Relaxed structures: P63/mmc Re(0001) on Pnma Co2Si(001)

8 cells of Re(0001) on 3 of Co2Si(001), with [1-100] along [100]; the film is strained by +0.7% and −0.2% in the plane and −0.1% along its normal. The learned potential PET-MAD placed the film on the substrate, for up to three pairs of terminations. DFT then relaxed up to 6 Å on each side of the interface, with the rest of the substrate held and the rest of the film rigid, and the same atoms of each slab alone.

The interface (Co48Re48Si24), relaxed in r2SCAN+rVV10:
120
Lattice="0 4.7977 0 -10.9778 0 0 0 0 40.32" pbc="T T F"
Co -10.064 1.403 7.38
Co -6.404 1.403 7.38
Co -2.745 1.403 7.38
Si -10.066 3.732 7.533
Si -6.407 3.732 7.533
Si -2.747 3.732 7.533
Co -8.235 0.183 8.296
Co -4.576 0.183 8.296
Co -0.917 0.183 8.296
Co -8.236 2.614 8.65
Co -4.577 2.614 8.65
Co -0.918 2.614 8.65
Si -10.064 1.503 9.564
Si -6.405 1.503 9.564
Si -2.746 1.503 9.564
Co -10.064 3.973 9.827
Co -6.405 3.973 9.827
Co -2.745 3.973 9.827
Co -8.235 0.811 10.667
Co -4.576 0.811 10.667
Co -0.917 0.811 10.667
Si -8.233 3.324 10.949
Si -4.574 3.324 10.949
Si -0.915 3.324 10.949
Co -10.063 2.221 11.766
Co -6.404 2.221 11.766
Co -2.744 2.221 11.766
Co -10.063 4.617 12.198
Co -6.404 4.617 12.198
Co -2.745 4.617 12.198
Si -8.233 0.953 12.964
Si -4.574 0.953 12.964
Si -0.915 0.953 12.964
Co -8.233 3.225 13.25
Co -4.574 3.225 13.25
Co -0.915 3.225 13.25
Co -10.063 1.573 14.156
Co -6.404 1.573 14.156
Co -2.744 1.573 14.156
Si -10.063 3.844 14.441
Si -6.404 3.844 14.441
Si -2.744 3.844 14.441
Co -8.233 0.196 15.217
Co -4.567 0.205 15.237
Co -0.922 0.205 15.237
Co -8.233 2.586 15.634
Co -4.558 2.599 15.665
Co -0.93 2.599 15.665
Si -10.092 1.464 16.469
Si -6.372 1.464 16.47
Si -2.744 1.476 16.483
Co -10.087 3.99 16.715
Co -6.378 3.99 16.715
Co -2.744 3.996 16.784
Co -8.232 0.836 17.587
Co -4.53 0.839 17.692
Co -0.957 0.84 17.691
Si -8.232 3.321 17.789
Si -4.565 3.329 17.892
Si -0.922 3.33 17.891
Co -10.042 2.191 18.718
Co -6.423 2.19 18.72
Co -2.743 2.283 18.886
Co -10.01 4.613 19.075
Co -6.454 4.612 19.076
Co -2.743 4.7 19.433
Si -8.233 0.991 19.905
Si -4.707 1.022 19.977
Si -0.78 1.024 19.975
Co -8.233 3.315 20.012
Co -4.718 3.326 20.132
Co -0.766 3.327 20.131
Re -2.74 2.165 21.558
Re -9.678 4.524 21.745
Re -6.777 4.523 21.739
Re -10.948 2.147 22.145
Re -8.227 2.149 22.125
Re -5.508 2.147 22.147
Re -4.02 4.573 22.095
Re -1.458 4.573 22.095
Re -8.227 3.774 24.086
Re -9.604 1.314 24.194
Re -6.851 1.312 24.194
Re -4.078 1.383 24.16
Re -1.399 1.383 24.159
Re -2.739 3.692 24.193
Re -10.936 3.783 24.164
Re -5.519 3.783 24.164
Re -10.969 2.156 26.406
Re -8.227 2.16 26.408
Re -5.485 2.156 26.406
Re -4.106 4.559 26.412
Re -1.37 4.559 26.412
Re -2.738 2.156 26.53
Re -9.596 4.544 26.484
Re -6.858 4.544 26.485
Re -9.599 1.353 28.614
Re -6.855 1.353 28.614
Re -4.11 1.353 28.614
Re -1.366 1.353 28.614
Re -10.972 3.752 28.614
Re -8.227 3.752 28.614
Re -5.482 3.752 28.614
Re -2.738 3.752 28.614
Re -10.972 2.156 30.874
Re -8.227 2.156 30.874
Re -5.483 2.156 30.874
Re -2.738 2.156 30.874
Re -9.599 4.555 30.874
Re -6.855 4.555 30.874
Re -4.11 4.555 30.874
Re -1.366 4.555 30.874
Re -9.6 1.351 32.986
Re -6.855 1.351 32.986
Re -4.111 1.351 32.986
Re -1.366 1.351 32.986
Re -10.972 3.75 32.986
Re -8.227 3.75 32.986
Re -5.483 3.75 32.986
Re -2.738 3.75 32.986

The strained slab of P63/mmc Re(0001) alone (Re48), relaxed in r2SCAN+rVV10:
48
Lattice="0 4.7977 0 -10.9778 0 0 0 0 24" pbc="T T F"
Re -10.96 2.239 6.55
Re -8.215 2.239 6.55
Re -5.471 2.239 6.55
Re -2.726 2.239 6.55
Re -9.588 4.638 6.55
Re -6.843 4.638 6.55
Re -4.099 4.638 6.55
Re -1.354 4.638 6.55
Re -9.588 1.438 8.633
Re -6.843 1.438 8.633
Re -4.099 1.438 8.633
Re -1.354 1.438 8.633
Re -10.96 3.837 8.633
Re -8.215 3.837 8.633
Re -5.471 3.837 8.633
Re -2.727 3.837 8.633
Re -10.96 2.23 10.947
Re -8.215 2.23 10.947
Re -5.471 2.23 10.947
Re -2.726 2.23 10.947
Re -9.588 4.629 10.947
Re -6.843 4.629 10.947
Re -4.099 4.629 10.947
Re -1.354 4.629 10.947
Re -9.587 1.425 13.104
Re -6.843 1.425 13.104
Re -4.098 1.425 13.104
Re -1.354 1.425 13.104
Re -10.96 3.823 13.104
Re -8.215 3.823 13.104
Re -5.471 3.823 13.104
Re -2.726 3.823 13.104
Re -10.96 2.228 15.364
Re -8.215 2.228 15.364
Re -5.471 2.228 15.364
Re -2.726 2.228 15.364
Re -9.587 4.626 15.364
Re -6.843 4.626 15.364
Re -4.098 4.626 15.364
Re -1.354 4.626 15.364
Re -9.588 1.423 17.476
Re -6.843 1.423 17.476
Re -4.099 1.423 17.476
Re -1.354 1.423 17.476
Re -10.96 3.821 17.476
Re -8.215 3.821 17.476
Re -5.471 3.821 17.476
Re -2.726 3.821 17.476
